Relaxed structures from a DFT study of Si on C's site near the interface of SiO2 on 4H-SiC(11-20)

They can include metastable forms and reference structures, such as a clean host or a free molecule. Learned potentials proposed many of the starting structures, and made any amorphous part.

A periodic cell (C79H4O57Si107, charge +2), relaxed in r2SCAN:
247
Lattice="10.6618 0 0 0 10.0772 0 0.455 0.5969 26.1351" pbc="T T T"
Si 8.012 0.345 0.381
C 8.075 2.203 0.405
C 6.368 9.534 0.49
Si 2.832 0.177 0.589
C 2.829 2.084 0.559
C 4.535 7.089 0.635
Si 6.332 7.622 0.618
Si 1.037 2.669 0.722
Si 6.298 2.744 0.709
Si 4.548 5.197 0.688
Si 9.916 5.305 0.717
C 10.047 7.163 0.661
C 1.085 9.487 0.712
C 0.946 4.544 0.751
C 6.307 4.597 0.762
Si 1.159 7.633 0.864
Si 5.454 0.174 2.119
Si 9.014 2.724 2.094
C 5.474 2.055 2.235
Si 3.7 2.68 2.169
C 3.679 4.561 2.224
C 9.02 4.614 2.246
C 7.213 7.045 2.198
Si 9.035 7.489 2.215
Si 3.717 7.717 2.232
C 3.675 9.626 2.181
Si 8.976 9.643 2.16
Si 0.381 0.288 2.259
C 0.168 2.119 2.255
Si 1.907 5.166 2.279
Si 7.206 5.181 2.273
C 1.976 7.038 2.355
C 2.813 2.066 3.739
C 8.126 2.143 3.75
C 6.337 9.616 3.713
Si 2.853 0.179 3.771
Si 1.037 2.711 3.809
Si 6.332 2.705 3.78
C 1.031 4.571 3.821
C 6.335 4.575 3.807
Si 4.566 5.209 3.774
Si 9.918 5.176 3.817
C 4.602 7.109 3.767
C 9.931 7.061 3.804
Si 1.043 7.71 3.821
Si 6.377 7.718 3.756
C 1.079 9.614 3.804
Si 8.044 0.299 3.997
Si 0.151 0.189 5.342
Si 5.458 0.179 5.319
C 0.138 2.074 5.329
C 5.469 2.064 5.321
Si 3.69 2.697 5.302
Si 9.028 2.722 5.322
C 3.691 4.583 5.318
C 9.021 4.589 5.345
Si 1.918 5.215 5.349
Si 7.241 5.212 5.333
C 7.254 7.11 5.305
Si 3.705 7.724 5.316
Si 9.026 7.725 5.327
C 3.705 9.614 5.312
C 1.926 7.109 5.351
C 9.029 9.627 5.378
C 2.804 2.07 6.841
C 4.592 7.107 6.847
C 6.365 9.621 6.845
Si 2.808 0.178 6.863
Si 8.14 0.18 6.913
C 8.135 2.071 6.856
Si 1.027 2.699 6.878
Si 6.358 2.697 6.867
C 1.029 4.584 6.879
C 6.36 4.583 6.868
Si 4.584 5.213 6.862
Si 9.918 5.222 6.878
C 9.92 7.116 6.864
Si 1.036 7.735 6.882
Si 6.366 7.729 6.853
C 1.033 9.625 6.869
C 5.467 2.069 8.403
C 10.797 2.074 8.418
Si 3.689 2.696 8.388
Si 9.024 2.702 8.407
C 3.697 4.582 8.398
C 9.029 4.587 8.405
Si 1.923 5.216 8.418
Si 7.254 5.217 8.406
C 1.926 7.112 8.409
C 7.258 7.111 8.388
Si 3.703 7.73 8.39
Si 9.034 7.734 8.41
C 3.695 9.62 8.392
C 9.029 9.623 8.425
Si 5.467 10.254 8.401
Si 10.802 10.258 8.42
C 2.795 2.065 9.915
C 8.128 2.073 9.942
C 6.367 4.583 9.944
Si 4.592 5.213 9.938
Si 9.925 5.218 9.941
C 4.599 7.105 9.912
C 9.931 7.111 9.938
Si 1.041 7.736 9.949
Si 6.374 7.733 9.93
C 6.357 9.624 9.935
Si 2.8 10.25 9.939
Si 1.022 2.7 9.966
Si 6.354 2.698 9.95
C 1.037 4.585 9.956
C 1.025 9.629 9.952
Si 8.132 10.255 9.956
Si 3.674 2.691 11.445
Si 3.712 7.72 11.445
C 5.45 2.071 11.494
C 10.781 2.088 11.53
Si 9.01 2.703 11.482
C 3.704 4.571 11.473
C 9.042 4.587 11.473
Si 1.937 5.219 11.494
Si 7.267 5.215 11.478
C 1.938 7.112 11.475
C 7.289 7.111 11.456
Si 9.061 7.741 11.482
C 3.688 9.61 11.473
C 9.017 9.629 11.482
Si 5.451 10.256 11.477
Si 10.792 10.267 11.5
C 2.745 2.042 12.93
C 4.659 7.046 12.915
C 8.087 2.052 13.019
Si 6.337 2.699 13.038
C 6.385 4.574 13.034
Si 4.607 5.168 13.017
Si 9.959 5.241 12.993
C 9.963 7.123 13.024
Si 6.397 7.741 12.973
Si 1.082 7.752 13.029
C 1.008 9.629 13.031
C 6.317 9.634 13.007
Si 2.774 10.241 13.009
Si 8.097 10.233 13.019
Si 1.022 2.738 13.082
C 1.09 4.631 13.066
Si 3.873 7.68 14.422
Si 3.559 2.614 14.455
Si 8.98 2.743 14.468
C 9.048 4.619 14.499
Si 7.301 5.304 14.516
C 2.088 7.221 14.545
C 7.271 7.162 14.519
C 3.726 9.537 14.51
C 8.996 9.565 14.498
Si 10.709 10.225 14.541
C 5.363 2.038 14.611
C 10.728 2.044 14.61
C 3.733 4.507 14.6
Si 1.998 5.338 14.619
Si 9.033 7.708 14.557
Si 5.479 10.213 14.608
H 8.512 9.943 15.407
H 2.877 2.092 15.655
O 0.972 5.064 15.845
O 4.767 7.257 15.753
O 3.074 9.49 15.82
O 5.495 2.7 15.877
O 6.445 4.997 15.875
Si 10.026 5.32 15.947
O 9.714 6.93 15.876
O 0.576 9.477 15.891
O 6.213 9.457 15.863
O 8.451 2.346 15.981
O 0.339 2.439 16.01
Si 4.984 4.31 16.005
Si 6.306 7.808 15.999
Si 1.792 8.413 15.985
Si 9.681 2.806 16.971
O 9.608 4.426 17.243
O 1.677 7.586 17.349
O 4.334 4.624 17.427
O 6.943 7.459 17.445
O 9.67 2.049 18.358
Si 7.169 8.124 18.922
O 8.618 8.863 18.945
Si 4.54 4.257 18.985
Si 1.746 7.777 18.952
O 5.862 9.066 19.133
O 4.005 2.772 19.227
O 3.331 7.999 19.208
O 6.113 4.309 19.329
O 0.652 8.92 19.327
O 3.675 10.4 19.624
O 1.397 6.464 19.84
Si 4.412 9.009 19.845
Si 9.295 2.083 19.928
O 3.728 5.267 19.919
Si 9.85 9.191 19.969
Si 3.272 1.736 20.198
O 1.684 2.01 20.198
O 7.74 2.419 20.159
O 7.192 7.092 20.158
O 9.682 0.631 20.473
Si 6.868 3.688 20.621
O 10.136 3.181 20.758
Si 2.448 5.683 20.806
Si 0.974 2.964 21.293
O 7.745 4.85 21.302
O 9.748 8.342 21.334
O 1.709 4.395 21.424
O 4.611 8.626 21.402
Si 7.177 6.33 21.581
O 5.783 3.274 21.727
O 3.669 1.825 21.762
O 3.017 6.593 22.028
O 5.662 6.329 22.168
Si 4.416 7.344 22.364
Si 4.967 2.22 22.607
O 8.117 6.978 22.732
Si 8.995 8.33 22.749
O 1.015 2.264 22.774
O 5.859 0.911 22.868
O 7.981 9.57 22.996
Si 7.151 0.632 23.781
O 7.994 2.03 23.897
O 4.421 7.883 23.892
O 10.141 8.268 23.912
O 4.53 2.878 24.013
O 10.017 3.758 23.97
Si 0.839 3.124 24.124
O 2.206 4.014 24.324
O 7.542 4.602 24.343
Si 8.593 3.35 24.633
Si 3.633 3.668 25.073
O 6.401 10.387 25.242
Si 3.956 8.348 25.343
Si 10.259 8.971 25.348
O 9.094 10.118 25.301
Si 7.741 5.799 25.445
O 7.453 7.425 25.435
O 4.295 5.099 25.506
O 3.852 9.993 25.452
O 0.729 2.486 25.625
O 9.346 5.602 25.641
O 0.886 10.015 25.579
H 5.975 2.839 25.71
O 2.455 7.76 25.665
H 1.925 5.552 26.02

A periodic cell (C79H4O57Si107, charge +3, net moment 1 μB), relaxed in r2SCAN:
247
Lattice="10.6618 0 0 0 10.0772 0 0.455 0.5969 26.1351" pbc="T T T"
C 7.994 2.122 0.246
Si 2.888 0.128 0.619
C 2.856 2.035 0.558
Si 1.046 2.572 0.693
Si 6.277 2.742 0.717
Si 4.571 5.179 0.722
C 4.591 7.077 0.693
C 10.117 7.121 0.714
C 1.147 9.444 0.701
C 0.965 4.464 0.755
C 6.329 4.592 0.784
Si 9.95 5.236 0.756
Si 6.376 7.631 0.754
Si 1.246 7.596 0.878
C 6.678 9.48 1.127
Si 8.523 9.533 1.776
Si 8.996 2.608 2.052
Si 0.217 0.135 2.159
C 0.12 1.996 2.203
Si 3.701 2.627 2.182
C 3.694 4.511 2.239
C 9.026 4.516 2.247
C 3.707 9.578 2.226
Si 5.484 0.127 2.336
C 5.481 2.015 2.26
Si 1.922 5.101 2.288
Si 7.233 5.105 2.322
C 7.258 6.978 2.294
Si 9.086 7.381 2.268
Si 3.742 7.674 2.28
C 2.004 6.976 2.381
C 2.789 2.006 3.735
C 8.12 2.032 3.71
C 0.991 9.544 3.747
Si 2.799 0.119 3.766
Si 1.009 2.616 3.784
Si 6.324 2.635 3.806
C 1.023 4.49 3.812
C 6.342 4.509 3.836
Si 4.567 5.147 3.801
Si 9.917 5.084 3.827
C 4.609 7.044 3.808
C 9.939 6.999 3.829
Si 1.049 7.647 3.832
Si 6.368 7.661 3.85
C 6.289 9.555 3.906
Si 7.998 0.179 3.972
C 0.124 2.002 5.318
C 5.445 2.007 5.342
Si 3.667 2.635 5.313
Si 9.019 2.636 5.313
C 3.679 4.522 5.33
C 9.011 4.512 5.346
Si 3.687 7.67 5.344
C 3.644 9.559 5.332
C 9.014 9.553 5.342
Si 0.126 10.194 5.324
Si 1.906 5.146 5.354
Si 7.235 5.145 5.367
C 1.913 7.044 5.362
C 7.252 7.039 5.362
Si 9.014 7.655 5.355
Si 5.41 10.195 5.41
C 8.115 2.01 6.846
C 2.781 2.014 6.85
Si 1.008 2.638 6.878
Si 6.335 2.64 6.884
C 1.014 4.524 6.882
C 6.344 4.525 6.889
Si 4.568 5.158 6.878
Si 9.906 5.155 6.887
C 4.575 7.053 6.87
C 9.907 7.051 6.878
Si 1.019 7.676 6.892
Si 6.347 7.675 6.897
C 0.999 9.566 6.866
C 6.334 9.564 6.908
Si 2.77 10.198 6.877
Si 8.107 10.197 6.905
C 5.445 2.019 8.42
C 10.776 2.022 8.418
Si 3.667 2.645 8.398
Si 9.004 2.647 8.405
C 3.68 4.532 8.409
C 9.011 4.532 8.41
Si 1.906 5.165 8.424
Si 7.238 5.165 8.424
C 1.909 7.061 8.418
C 7.243 7.057 8.418
Si 3.683 7.683 8.407
Si 9.015 7.681 8.421
C 3.668 9.571 8.408
C 9.004 9.57 8.418
Si 5.443 10.202 8.438
Si 10.777 10.206 8.418
C 2.772 2.022 9.924
C 8.107 2.027 9.942
Si 4.574 5.171 9.947
Si 9.909 5.172 9.946
C 4.582 7.062 9.928
C 9.915 7.065 9.946
Si 2.776 10.207 9.947
Si 0.999 2.656 9.969
Si 6.334 2.654 9.957
C 1.019 4.54 9.961
C 6.349 4.538 9.959
Si 1.023 7.694 9.956
Si 6.356 7.688 9.952
C 1.001 9.586 9.955
C 6.336 9.578 9.964
Si 8.111 10.209 9.956
Si 3.65 2.657 11.448
C 5.424 2.032 11.503
C 10.759 2.051 11.536
Si 8.989 2.664 11.478
C 3.686 4.535 11.481
C 9.025 4.547 11.479
Si 1.919 5.184 11.498
Si 7.253 5.176 11.484
C 1.922 7.076 11.482
C 7.275 7.07 11.474
Si 3.694 7.685 11.456
Si 9.047 7.703 11.488
C 3.668 9.575 11.485
C 9.001 9.59 11.484
Si 5.431 10.215 11.491
Si 10.773 10.229 11.503
C 2.725 2.016 12.935
C 4.647 7.018 12.928
C 8.058 2.017 13.02
Si 6.319 2.674 13.016
C 6.365 4.54 13.046
Si 4.589 5.142 13.017
Si 9.946 5.212 12.994
C 9.951 7.093 13.029
Si 1.068 7.727 13.031
Si 6.387 7.706 12.986
C 0.993 9.602 13.039
C 6.306 9.6 13.018
Si 2.755 10.216 13.01
Si 8.085 10.197 13.019
Si 0.996 2.71 13.09
C 1.075 4.603 13.072
Si 3.874 7.655 14.437
Si 3.518 2.608 14.453
Si 8.959 2.718 14.458
C 9.037 4.595 14.497
Si 7.295 5.274 14.52
C 7.26 7.132 14.534
C 2.085 7.207 14.547
C 3.714 9.532 14.52
C 8.983 9.536 14.502
Si 10.692 10.199 14.549
C 10.703 2.017 14.614
C 3.717 4.487 14.605
Si 1.979 5.321 14.621
Si 9.023 7.681 14.56
Si 5.49 10.178 14.612
C 5.341 2.007 14.651
H 8.497 9.915 15.409
H 2.861 2.078 15.663
O 4.768 7.243 15.771
O 3.063 9.489 15.81
O 5.483 2.668 15.873
O 6.442 4.947 15.877
O 0.96 5.048 15.851
Si 10.013 5.301 15.947
O 9.709 6.912 15.879
O 6.21 9.443 15.875
O 0.565 9.452 15.899
O 8.402 2.334 15.961
O 0.292 2.425 16.019
Si 4.963 4.313 16.004
Si 6.311 7.795 16.015
Si 1.787 8.398 15.983
Si 9.622 2.8 16.959
O 9.574 4.418 17.239
O 1.743 7.566 17.343
O 4.337 4.641 17.426
O 6.967 7.501 17.463
O 9.539 2.054 18.345
Si 1.846 7.842 18.932
Si 7.226 8.22 18.911
O 8.699 8.918 18.935
Si 4.611 4.305 18.983
O 5.935 9.187 19.141
O 4.138 2.793 19.211
O 3.436 8.067 19.168
O 0.764 9.021 19.236
O 6.198 4.403 19.281
O 3.689 10.452 19.706
Si 9.291 2.134 19.933
O 3.769 5.285 19.923
O 1.48 6.566 19.859
Si 4.484 9.084 19.857
Si 9.972 9.256 19.91
O 1.731 2.145 20.121
O 7.226 7.195 20.146
Si 3.308 1.829 20.177
O 7.751 2.488 20.293
O 9.776 0.691 20.439
Si 6.917 3.836 20.622
O 10.163 3.267 20.677
Si 2.505 5.747 20.813
Si 0.992 3.059 21.235
O 7.833 4.982 21.291
O 9.983 8.357 21.268
O 1.714 4.488 21.429
O 4.678 8.676 21.412
Si 7.238 6.454 21.571
O 3.653 2.019 21.75
O 5.733 3.59 21.695
O 3.093 6.637 22.041
O 5.741 6.399 22.181
O 6.025 1.172 22.417
Si 4.485 7.395 22.375
Si 5 2.421 22.499
O 8.258 9.861 22.514
Si 9.108 8.489 22.601
O 0.987 2.332 22.708
O 8.149 7.204 22.688
Si 7.426 0.984 23.145
O 8.283 2.349 23.406
O 4.506 7.905 23.916
O 4.654 2.851 24.017
O 10.18 3.984 24.008
O 10.018 8.522 23.953
Si 0.922 3.172 24.077
O 2.325 3.981 24.293
O 7.593 4.739 24.304
Si 8.699 3.516 24.477
O 7.039 0.564 24.658
Si 3.721 3.624 25.083
Si 4.049 8.338 25.376
Si 10.347 8.951 25.44
O 0.771 2.447 25.539
O 4.345 5.072 25.532
Si 7.758 5.859 25.493
O 7.51 7.492 25.541
O 1.024 9.907 25.492
O 4.03 9.984 25.506
H 5.895 2.855 25.749
O 9.356 5.637 25.688
O 2.556 7.718 25.693
Si 7.856 0.983 25.95
H 1.945 5.47 26.022
O 9.274 10.086 26.046

A periodic cell (C79H4O57Si107, charge +3, net moment 1 μB), relaxed in r2SCAN:
247
Lattice="10.6618 0 0 0 10.0772 0 0.455 0.5969 26.1351" pbc="T T T"
Si 8.029 0.387 0.366
C 8.075 2.229 0.393
C 2.835 2.091 0.548
C 6.384 9.539 0.507
Si 2.861 0.178 0.564
C 4.544 7.096 0.638
Si 6.337 7.629 0.615
Si 1.039 2.67 0.705
Si 6.299 2.769 0.704
C 0.946 4.556 0.747
Si 4.552 5.207 0.687
Si 9.919 5.321 0.724
C 10.051 7.213 0.683
C 1.133 9.497 0.686
C 6.318 4.624 0.761
Si 1.185 7.649 0.858
Si 5.457 0.182 2.131
Si 9.018 2.728 2.087
Si 0.417 0.268 2.212
C 0.162 2.106 2.237
C 5.476 2.062 2.224
Si 3.698 2.682 2.161
C 3.682 4.563 2.22
C 9.024 4.624 2.248
C 7.226 7.079 2.204
Si 3.725 7.721 2.232
C 3.685 9.63 2.174
Si 8.979 9.667 2.157
Si 1.912 5.169 2.276
Si 7.213 5.189 2.277
Si 9.049 7.466 2.251
C 1.983 7.042 2.354
C 2.812 2.064 3.73
C 8.128 2.121 3.729
C 6.312 9.614 3.733
Si 2.852 0.178 3.762
Si 1.036 2.699 3.804
Si 6.327 2.7 3.773
C 1.031 4.564 3.814
C 6.34 4.577 3.802
Si 4.563 5.205 3.774
Si 9.922 5.167 3.825
C 4.6 7.105 3.769
C 9.938 7.06 3.818
Si 1.054 7.708 3.822
Si 6.365 7.719 3.773
C 1.072 9.61 3.79
Si 8.001 0.271 4.013
Si 0.147 0.183 5.333
Si 5.439 0.175 5.328
C 0.137 2.067 5.322
C 5.467 2.062 5.315
Si 3.686 2.693 5.3
Si 9.031 2.706 5.322
C 3.69 4.579 5.316
C 9.017 4.577 5.341
Si 7.238 5.205 5.338
C 7.25 7.105 5.309
Si 3.7 7.72 5.32
Si 9.021 7.716 5.342
C 3.689 9.609 5.312
Si 1.917 5.208 5.35
C 1.924 7.102 5.351
C 9.024 9.618 5.37
C 2.799 2.065 6.837
C 4.586 7.102 6.849
C 6.355 9.617 6.848
Si 2.797 0.173 6.862
Si 8.129 0.174 6.914
C 8.13 2.064 6.85
Si 1.024 2.692 6.877
Si 6.352 2.692 6.866
C 1.025 4.578 6.877
C 6.356 4.578 6.868
Si 4.58 5.208 6.863
Si 9.915 5.211 6.882
C 9.915 7.106 6.868
Si 1.031 7.729 6.883
Si 6.358 7.725 6.86
C 1.021 9.619 6.864
C 5.461 2.064 8.401
C 10.791 2.068 8.414
Si 3.683 2.691 8.387
Si 9.019 2.696 8.406
C 3.692 4.578 8.397
C 9.023 4.581 8.405
Si 1.917 5.211 8.418
Si 7.248 5.211 8.407
C 1.92 7.107 8.409
C 7.252 7.106 8.391
Si 3.696 7.726 8.392
Si 9.027 7.727 8.414
C 3.686 9.615 8.392
C 9.021 9.616 8.422
Si 5.459 10.248 8.404
Si 10.796 10.253 8.417
C 2.787 2.062 9.913
C 8.121 2.067 9.941
Si 6.348 2.693 9.945
C 6.361 4.578 9.944
Si 4.585 5.21 9.937
Si 9.92 5.213 9.943
C 4.592 7.102 9.914
C 9.925 7.105 9.94
Si 6.367 7.728 9.933
C 6.349 9.618 9.938
Si 2.793 10.246 9.938
Si 1.014 2.696 9.965
C 1.031 4.581 9.955
Si 1.034 7.733 9.95
C 1.017 9.625 9.95
Si 8.125 10.25 9.955
Si 3.665 2.69 11.439
Si 3.704 7.718 11.447
C 5.439 2.065 11.491
C 10.773 2.085 11.53
Si 9.002 2.699 11.481
C 3.698 4.569 11.473
C 9.036 4.582 11.476
Si 1.929 5.218 11.493
Si 7.263 5.21 11.475
C 1.932 7.11 11.476
C 7.283 7.104 11.459
Si 9.056 7.737 11.485
C 3.681 9.608 11.477
C 9.012 9.625 11.482
Si 5.444 10.248 11.478
Si 10.786 10.262 11.498
C 2.74 2.043 12.925
C 4.653 7.047 12.92
C 8.072 2.045 13.026
Si 6.333 2.7 13.01
C 6.374 4.567 13.037
Si 4.599 5.17 13.013
Si 9.953 5.239 12.996
C 9.958 7.12 13.027
Si 6.394 7.732 12.977
Si 1.076 7.754 13.03
C 1.004 9.629 13.032
C 6.315 9.627 13.009
Si 2.767 10.243 13.007
Si 8.095 10.224 13.02
Si 1.01 2.738 13.081
C 1.085 4.631 13.067
Si 3.531 2.629 14.445
Si 3.875 7.676 14.431
Si 8.976 2.739 14.472
C 9.044 4.615 14.502
Si 7.301 5.294 14.518
C 7.266 7.15 14.525
C 2.088 7.23 14.548
C 3.719 9.552 14.524
C 8.992 9.56 14.5
Si 10.702 10.225 14.541
C 5.356 2.021 14.646
C 10.722 2.043 14.604
C 3.727 4.508 14.601
Si 1.987 5.343 14.618
Si 9.028 7.703 14.561
Si 5.501 10.19 14.613
H 8.51 9.94 15.41
H 2.877 2.091 15.654
O 0.968 5.071 15.847
O 4.765 7.249 15.761
O 3.074 9.496 15.819
O 5.498 2.681 15.865
O 6.442 4.963 15.874
O 9.709 6.928 15.88
O 6.217 9.441 15.873
O 0.576 9.485 15.892
O 8.448 2.341 15.984
O 0.337 2.444 16.003
Si 4.967 4.322 16.008
Si 10.02 5.317 15.953
Si 6.31 7.791 16.012
Si 1.785 8.417 15.993
Si 9.683 2.801 16.973
O 9.604 4.421 17.246
O 4.322 4.602 17.431
O 1.678 7.59 17.354
O 6.948 7.439 17.452
O 9.68 2.037 18.355
Si 7.174 8.116 18.928
O 8.621 8.857 18.945
Si 4.539 4.252 18.996
Si 1.746 7.779 18.961
O 5.864 9.056 19.127
O 4.016 2.764 19.238
O 3.332 7.994 19.212
O 6.113 4.319 19.329
O 0.654 8.923 19.334
O 3.681 10.395 19.63
O 1.394 6.465 19.845
Si 4.417 9.002 19.846
Si 9.297 2.08 19.923
O 3.723 5.265 19.919
Si 9.85 9.191 19.972
O 7.742 2.421 20.143
Si 3.275 1.729 20.204
O 1.689 2.009 20.199
O 7.2 7.091 20.167
O 9.676 0.63 20.478
Si 6.874 3.689 20.615
O 10.136 3.18 20.751
Si 2.445 5.684 20.809
Si 0.973 2.965 21.286
O 7.753 4.845 21.307
O 9.744 8.345 21.341
O 1.708 4.395 21.428
O 4.624 8.618 21.403
Si 7.182 6.324 21.586
O 5.791 3.265 21.721
O 3.67 1.817 21.77
O 3.02 6.591 22.031
O 5.665 6.314 22.168
Si 4.424 7.334 22.36
Si 4.968 2.224 22.605
O 8.114 6.979 22.743
O 1.008 2.269 22.771
Si 8.996 8.329 22.755
O 5.86 0.916 22.892
O 7.989 9.573 23.026
Si 7.17 0.658 23.775
O 8.019 2.053 23.873
O 4.441 7.87 23.892
O 10.14 8.27 23.923
O 4.54 2.894 24.01
O 10.032 3.797 23.972
Si 0.845 3.138 24.113
O 2.211 4.025 24.325
O 7.552 4.626 24.342
Si 8.605 3.375 24.61
Si 3.641 3.682 25.066
Si 3.971 8.346 25.334
Si 10.282 9 25.337
O 9.126 10.156 25.311
O 6.454 10.48 25.28
Si 7.749 5.825 25.437
O 7.457 7.45 25.431
O 3.906 9.994 25.437
O 4.302 5.112 25.506
O 0.928 10.011 25.546
O 0.726 2.49 25.613
O 9.357 5.651 25.641
H 5.978 2.885 25.697
O 2.471 7.758 25.663
H 1.928 5.557 26.013

A periodic cell (C79H4O57Si107, charge +4), relaxed in r2SCAN:
247
Lattice="10.6618 0 0 0 10.0772 0 0.455 0.5969 26.1351" pbc="T T T"
O 8.867 9.541 0.006
C 7.974 2.122 0.244
Si 2.868 0.129 0.642
C 2.835 2.026 0.567
Si 1.025 2.565 0.691
Si 6.255 2.725 0.704
Si 4.548 5.166 0.719
Si 9.931 5.222 0.736
C 4.564 7.063 0.69
C 10.102 7.078 0.683
C 1.089 9.423 0.729
C 0.947 4.447 0.761
C 6.298 4.567 0.774
Si 6.351 7.595 0.752
Si 1.213 7.564 0.88
C 6.649 9.448 1.108
Si 8.452 9.458 1.758
Si 8.971 2.616 2.05
Si 0.255 0.162 2.22
C 0.1 1.99 2.217
Si 3.691 2.625 2.185
C 3.678 4.506 2.244
C 9.011 4.511 2.239
Si 9.054 7.392 2.228
C 3.699 9.572 2.234
Si 5.48 0.122 2.321
C 5.473 2.007 2.262
Si 1.907 5.092 2.287
Si 7.205 5.086 2.311
C 7.225 6.927 2.287
Si 3.727 7.665 2.277
C 1.99 6.968 2.382
C 2.78 2.006 3.742
C 8.114 2.08 3.732
Si 2.811 0.122 3.773
Si 1 2.626 3.795
Si 6.314 2.645 3.808
C 1.01 4.492 3.816
C 6.324 4.505 3.84
Si 4.558 5.149 3.797
Si 9.902 5.094 3.813
C 4.603 7.049 3.807
C 9.923 6.998 3.808
Si 1.032 7.637 3.827
Si 6.375 7.647 3.828
C 0.998 9.543 3.768
Si 8.041 0.259 3.948
C 6.341 9.556 3.873
Si 0.132 0.13 5.337
C 0.118 2.012 5.328
C 5.443 2.006 5.344
Si 3.665 2.639 5.312
Si 9.016 2.665 5.318
C 3.672 4.526 5.333
Si 3.686 7.67 5.337
Si 9.013 7.662 5.33
C 3.666 9.561 5.327
C 9.021 9.569 5.315
C 9.008 4.529 5.35
Si 1.9 5.151 5.351
Si 7.23 5.151 5.358
C 1.909 7.048 5.359
C 7.249 7.044 5.356
Si 5.437 10.197 5.396
C 8.115 2.02 6.849
C 2.781 2.02 6.853
Si 1.009 2.648 6.878
Si 6.336 2.647 6.879
C 1.011 4.533 6.886
C 6.341 4.531 6.889
Si 4.567 5.164 6.873
Si 9.904 5.172 6.88
C 4.576 7.058 6.869
C 9.906 7.067 6.869
Si 1.021 7.684 6.886
Si 6.349 7.679 6.887
C 1.011 9.573 6.868
C 6.344 9.569 6.903
Si 2.783 10.206 6.874
Si 8.113 10.208 6.891
C 5.445 2.024 8.42
C 10.777 2.029 8.421
Si 3.668 2.653 8.393
Si 9.007 2.657 8.399
C 3.68 4.539 8.411
C 9.012 4.542 8.411
Si 1.907 5.174 8.42
Si 7.24 5.174 8.415
C 1.911 7.069 8.417
C 7.245 7.064 8.414
Si 3.686 7.689 8.403
Si 9.019 7.69 8.411
C 3.676 9.578 8.408
C 9.012 9.579 8.408
Si 5.449 10.207 8.431
Si 10.785 10.214 8.415
C 2.773 2.029 9.924
C 8.109 2.034 9.943
Si 6.339 2.664 9.945
Si 4.577 5.18 9.941
Si 9.913 5.183 9.939
C 4.587 7.069 9.929
C 9.919 7.074 9.942
Si 6.362 7.694 9.946
Si 2.782 10.213 9.944
Si 8.117 10.216 9.948
Si 1.001 2.666 9.963
C 1.022 4.548 9.963
C 6.351 4.545 9.96
Si 1.028 7.701 9.952
C 1.008 9.593 9.956
C 6.344 9.584 9.961
Si 3.651 2.666 11.44
C 5.425 2.036 11.504
C 10.762 2.059 11.539
Si 8.994 2.675 11.469
C 3.691 4.543 11.483
C 9.031 4.555 11.479
Si 1.924 5.193 11.493
Si 7.261 5.186 11.476
C 1.929 7.084 11.482
C 7.283 7.076 11.472
Si 3.7 7.691 11.455
Si 9.055 7.71 11.483
C 3.676 9.581 11.486
C 9.008 9.598 11.479
Si 5.439 10.218 11.487
Si 10.78 10.237 11.5
C 2.729 2.022 12.937
C 4.656 7.027 12.932
C 8.064 2.02 13.025
Si 6.333 2.684 12.991
C 6.371 4.542 13.046
Si 4.598 5.147 13.018
Si 9.954 5.222 12.993
C 9.96 7.103 13.027
Si 1.078 7.735 13.028
Si 6.401 7.708 12.986
C 1 9.61 13.039
C 6.316 9.604 13.016
Si 2.763 10.224 13.005
Si 8.098 10.202 13.017
Si 0.998 2.721 13.083
C 1.083 4.612 13.073
Si 3.895 7.649 14.449
Si 3.516 2.619 14.451
Si 8.964 2.732 14.461
C 9.049 4.605 14.497
Si 7.309 5.279 14.521
C 7.27 7.137 14.538
C 2.099 7.224 14.548
C 3.715 9.55 14.531
C 8.991 9.545 14.502
C 10.71 2.025 14.62
C 3.728 4.492 14.61
Si 1.991 5.328 14.621
Si 9.036 7.687 14.562
Si 5.522 10.172 14.616
Si 10.705 10.205 14.551
C 5.333 2 14.682
H 8.509 9.927 15.411
H 2.867 2.081 15.667
O 4.782 7.25 15.782
O 3.075 9.508 15.803
O 5.511 2.666 15.87
O 6.452 4.942 15.873
O 0.974 5.059 15.851
O 9.726 6.922 15.877
O 6.229 9.441 15.88
O 0.578 9.466 15.903
O 8.408 2.344 15.959
O 0.294 2.432 16.013
Si 4.971 4.318 16.017
Si 10.025 5.311 15.952
Si 6.331 7.794 16.033
Si 1.795 8.409 15.995
Si 9.621 2.809 16.969
O 9.584 4.427 17.238
O 1.767 7.567 17.341
O 4.352 4.638 17.437
O 6.989 7.496 17.47
O 9.529 2.057 18.345
Si 1.867 7.83 18.94
Si 7.242 8.21 18.93
O 8.716 8.904 18.948
Si 4.623 4.289 18.999
O 5.949 9.178 19.142
O 4.134 2.781 19.201
O 3.456 8.057 19.163
O 0.781 9.005 19.233
O 6.211 4.375 19.288
O 3.7 10.442 19.704
Si 9.3 2.126 19.942
O 3.788 5.275 19.935
O 1.498 6.548 19.852
Si 4.498 9.076 19.861
Si 9.995 9.247 19.918
O 1.731 2.133 20.115
Si 3.308 1.817 20.175
O 7.23 7.178 20.155
O 7.76 2.467 20.314
O 9.81 0.688 20.428
Si 6.925 3.817 20.64
O 10.171 3.267 20.672
Si 2.517 5.733 20.82
Si 0.998 3.047 21.234
O 7.835 4.968 21.305
O 10.01 8.357 21.282
O 1.726 4.473 21.431
O 4.688 8.666 21.414
Si 7.244 6.443 21.586
O 3.645 2.016 21.746
O 5.736 3.569 21.704
O 3.099 6.63 22.044
O 5.748 6.396 22.201
Si 4.489 7.39 22.382
O 8.223 9.86 22.419
O 5.992 1.149 22.463
Si 4.986 2.411 22.51
Si 9.094 8.507 22.586
O 0.982 2.317 22.706
O 8.163 7.202 22.689
Si 7.424 0.963 23.127
O 8.257 2.34 23.399
O 4.491 7.912 23.919
O 4.629 2.847 24.024
O 10.159 3.967 23.993
O 9.957 8.617 23.966
Si 0.899 3.158 24.074
O 2.297 3.973 24.3
O 7.561 4.726 24.289
Si 8.676 3.511 24.465
O 7.131 10.556 24.643
Si 3.693 3.618 25.082
Si 4.022 8.329 25.378
O 0.747 2.439 25.544
O 4.314 5.063 25.535
Si 7.731 5.835 25.486
O 7.49 7.468 25.538
Si 10.332 8.949 25.461
O 1.01 9.915 25.522
O 3.976 9.976 25.523
H 5.876 2.797 25.749
O 9.325 5.588 25.684
O 2.529 7.715 25.692
Si 7.86 0.983 25.954
H 1.93 5.448 26.027
